Relaxed structures: Fm-3m Pt(111) on R-3m RbLaS2(10-14)

17 cells of Pt(111) on 3 of RbLaS2(10-14), with [3-41] along [3-2-1-1]; the film is strained by +3.1% and −0.4% in the plane and −1.6% along its normal. The learned potential PET-MAD placed the film on the substrate, for up to three pairs of terminations. DFT then relaxed up to 6 Å on each side of the interface, with the rest of the substrate held and the rest of the film rigid, and the same atoms of each slab alone.

The interface (La18Pt102Rb18S36), relaxed in r2SCAN+rVV10:
174
Lattice="4.2953 9.0807 0 -8.5906 9.0807 0 0 0 43.2" pbc="T T F"
S 0.002 1.538 6.865
Rb -6.439 7.984 6.881
Rb -2.144 7.984 6.881
Rb 2.152 7.984 6.881
S -4.293 10.619 6.865
S 0.002 10.619 6.865
La -2.149 3.347 7.163
S -4.294 5.352 7.211
S 0.001 5.352 7.211
La -6.444 12.428 7.163
La -2.149 12.428 7.163
S -4.294 14.433 7.211
S -2.148 3.536 9.953
S -6.444 12.617 9.953
S -2.148 12.617 9.953
Rb 0.001 0.945 10.113
La -4.297 5.535 10.081
La -0.002 5.535 10.081
Rb -4.295 10.025 10.113
Rb 0.001 10.025 10.113
La -4.297 14.615 10.081
S -6.446 7.466 10.285
S -2.151 7.466 10.285
S 2.145 7.466 10.285
S -4.295 5.57 13.004
S 0 5.57 13.004
S -4.295 14.65 13.004
Rb -2.148 2.986 13.208
La -6.443 7.526 13.208
La -2.148 7.526 13.208
La 2.148 7.526 13.208
Rb -6.443 12.066 13.208
Rb -2.148 12.066 13.208
S 0 0.402 13.413
S -4.295 9.482 13.413
S 0 9.482 13.413
S -6.443 7.601 16.12
S -2.148 7.601 16.12
S 2.148 7.601 16.12
La 0 0.477 16.324
Rb -4.295 5.017 16.324
Rb 0 5.017 16.324
La -4.295 9.558 16.324
La 0 9.558 16.324
Rb -4.295 14.098 16.324
S -2.148 2.433 16.529
S -6.443 11.514 16.529
S -2.148 11.514 16.529
S 0.027 0.558 19.188
S -4.286 9.629 19.191
S -0.029 9.616 19.195
La -2.155 2.515 19.42
Rb -6.435 7.032 19.426
Rb -2.145 7.012 19.48
Rb 2.147 7.03 19.46
La -6.425 11.581 19.459
La -2.147 11.582 19.457
S -4.281 13.534 19.613
S 0.021 4.438 19.671
S -0.026 13.536 19.706
S -2.167 2.421 22.216
Rb -4.229 8.963 22.318
Rb 4.255 8.996 22.338
Rb -0.005 9.001 22.373
S -2.235 11.527 22.473
S -6.299 11.555 22.498
La -0.015 4.319 22.636
La -4.262 13.644 22.558
S 2.057 6.353 22.701
La 0.01 13.448 22.69
S -2.083 15.643 22.677
S -2.15 6.432 23.179
Pt -2.822 11.441 24.85
Pt -5.686 11.922 24.856
Pt 1.972 5.641 24.971
Pt -6.37 7.128 24.966
Pt -0.776 6.142 25.126
Pt -3.596 6.691 25.089
Pt -2.58 3.901 25.249
Pt -7.41 9.826 25.249
Pt 2.723 10.375 25.214
Pt 0.176 3.379 25.271
Pt 0.962 8.309 25.311
Pt -1.829 8.825 25.284
Pt -4.657 9.351 25.314
Pt -0.059 10.92 25.25
Pt -1.096 13.539 25.292
Pt -3.852 14.157 25.275
Pt -4.862 16.822 25.273
Pt 1.823 3.981 27.313
Pt -4.064 12.409 27.265
Pt 0.72 6.554 27.39
Pt -4.79 7.622 27.36
Pt -7.53 8.185 27.425
Pt -3.058 9.847 27.44
Pt -0.015 1.8 27.512
Pt -1.027 4.47 27.477
Pt -3.821 5.007 27.46
Pt -2.036 7.133 27.458
Pt 2.522 8.765 27.516
Pt -0.271 9.284 27.52
Pt -5.862 10.403 27.458
Pt 1.488 11.425 27.512
Pt -1.323 11.951 27.474
Pt -2.318 14.643 27.482
Pt -5.09 15.177 27.463
Pt 0.55 4.975 29.641
Pt -5.046 6.079 29.644
Pt -6.022 8.725 29.634
Pt -4.281 10.887 29.627
Pt -5.282 13.517 29.608
Pt -1.251 2.856 29.68
Pt -2.264 5.526 29.654
Pt 2.266 7.117 29.651
Pt -0.489 7.638 29.671
Pt -3.276 8.206 29.66
Pt 4.08 9.25 29.677
Pt 1.275 9.801 29.682
Pt -1.521 10.337 29.66
Pt -7.051 11.421 29.651
Pt 0.24 12.485 29.685
Pt -2.553 13.014 29.65
Pt -3.538 15.695 29.674
Pt 0.279 3.389 31.855
Pt -2.501 3.923 31.855
Pt 2.047 5.525 31.855
Pt -0.732 6.059 31.855
Pt -3.512 6.594 31.855
Pt -6.291 7.128 31.855
Pt 1.037 8.196 31.855
Pt -1.743 8.73 31.855
Pt -4.522 9.264 31.855
Pt -7.301 9.799 31.855
Pt 2.805 10.333 31.855
Pt 0.026 10.867 31.855
Pt -2.753 11.401 31.855
Pt -5.533 11.935 31.855
Pt -0.985 13.538 31.855
Pt -3.764 14.072 31.855
Pt -4.775 16.743 31.855
Pt 0.038 1.779 34.065
Pt 1.807 3.916 34.065
Pt -0.972 4.45 34.065
Pt -3.752 4.984 34.065
Pt 0.796 6.587 34.065
Pt -1.983 7.121 34.065
Pt -4.762 7.655 34.065
Pt -7.541 8.189 34.065
Pt 2.565 8.723 34.065
Pt -0.214 9.257 34.065
Pt -2.994 9.791 34.065
Pt -5.773 10.326 34.065
Pt 1.554 11.394 34.065
Pt -1.225 11.928 34.065
Pt -4.004 12.462 34.065
Pt -2.236 14.599 34.065
Pt -5.015 15.133 34.065
Pt -1.215 2.84 36.315
Pt 0.553 4.977 36.315
Pt -2.226 5.511 36.315
Pt -5.005 6.045 36.315
Pt 2.322 7.113 36.315
Pt -0.457 7.647 36.315
Pt -3.236 8.182 36.315
Pt -6.016 8.716 36.315
Pt 4.091 9.25 36.315
Pt 1.311 9.784 36.315
Pt -1.468 10.318 36.315
Pt -4.247 10.852 36.315
Pt -7.027 11.386 36.315
Pt 0.301 12.455 36.315
Pt -2.478 12.989 36.315
Pt -5.258 13.523 36.315
Pt -3.489 15.66 36.315

The strained slab of Fm-3m Pt(111) alone (Pt102), relaxed in r2SCAN+rVV10:
102
Lattice="4.2953 9.0807 0 -8.5906 9.0807 0 0 0 25.6" pbc="T T F"
Pt 0.213 3.411 7.271
Pt -2.565 3.943 7.271
Pt 1.983 5.547 7.271
Pt -0.797 6.08 7.271
Pt -3.577 6.615 7.272
Pt -6.356 7.149 7.271
Pt 0.972 8.218 7.271
Pt -1.807 8.75 7.272
Pt -4.588 9.286 7.272
Pt -7.367 9.821 7.271
Pt 2.74 10.354 7.271
Pt -0.04 10.888 7.272
Pt -2.82 11.423 7.272
Pt -5.598 11.958 7.271
Pt -1.05 13.559 7.272
Pt -3.83 14.095 7.271
Pt -4.84 16.765 7.271
Pt -0.004 1.797 9.515
Pt 1.765 3.934 9.515
Pt -1.015 4.467 9.515
Pt -3.794 5 9.514
Pt 0.754 6.604 9.515
Pt -2.025 7.137 9.515
Pt -4.804 7.672 9.515
Pt -7.583 8.207 9.514
Pt 2.523 8.741 9.515
Pt -0.256 9.274 9.515
Pt -3.036 9.808 9.514
Pt -5.815 10.344 9.515
Pt 1.512 11.41 9.515
Pt -1.267 11.945 9.515
Pt -4.047 12.48 9.515
Pt -2.278 14.616 9.514
Pt -5.057 15.151 9.515
Pt -1.246 2.838 11.71
Pt 0.523 4.975 11.711
Pt -2.257 5.509 11.71
Pt -5.035 6.043 11.71
Pt 2.292 7.111 11.71
Pt -0.488 7.645 11.711
Pt -3.267 8.18 11.71
Pt -6.046 8.714 11.71
Pt 4.061 9.248 11.71
Pt 1.281 9.782 11.71
Pt -1.498 10.316 11.71
Pt -4.277 10.851 11.71
Pt -7.056 11.385 11.71
Pt 0.27 12.453 11.71
Pt -2.509 12.987 11.71
Pt -5.288 13.521 11.71
Pt -3.519 15.658 11.71
Pt 0.285 3.361 13.905
Pt -2.494 3.895 13.905
Pt 2.054 5.497 13.905
Pt -0.726 6.032 13.905
Pt -3.505 6.566 13.905
Pt -6.284 7.1 13.905
Pt 1.043 8.168 13.905
Pt -1.736 8.703 13.905
Pt -4.516 9.237 13.905
Pt -7.295 9.771 13.905
Pt 2.812 10.305 13.905
Pt 0.032 10.839 13.905
Pt -2.747 11.373 13.905
Pt -5.526 11.907 13.905
Pt -0.978 13.51 13.905
Pt -3.758 14.044 13.905
Pt -4.768 16.715 13.905
Pt 0.045 1.751 16.115
Pt 1.814 3.888 16.115
Pt -0.966 4.422 16.115
Pt -3.745 4.956 16.115
Pt 0.803 6.559 16.115
Pt -1.976 7.093 16.115
Pt -4.756 7.627 16.115
Pt -7.535 8.161 16.115
Pt 2.572 8.695 16.115
Pt -0.208 9.229 16.115
Pt -2.987 9.764 16.115
Pt -5.766 10.298 16.115
Pt 1.561 11.366 16.115
Pt -1.218 11.9 16.115
Pt -3.998 12.434 16.115
Pt -2.229 14.571 16.115
Pt -5.008 15.105 16.115
Pt -1.209 2.812 18.364
Pt 0.56 4.949 18.364
Pt -2.219 5.483 18.364
Pt -4.999 6.017 18.364
Pt 2.329 7.085 18.364
Pt -0.451 7.62 18.364
Pt -3.23 8.154 18.364
Pt -6.009 8.688 18.364
Pt 4.097 9.222 18.364
Pt 1.318 9.756 18.364
Pt -1.461 10.29 18.364
Pt -4.241 10.825 18.364
Pt -7.02 11.359 18.364
Pt 0.307 12.427 18.364
Pt -2.472 12.961 18.364
Pt -5.251 13.495 18.364
Pt -3.483 15.632 18.364
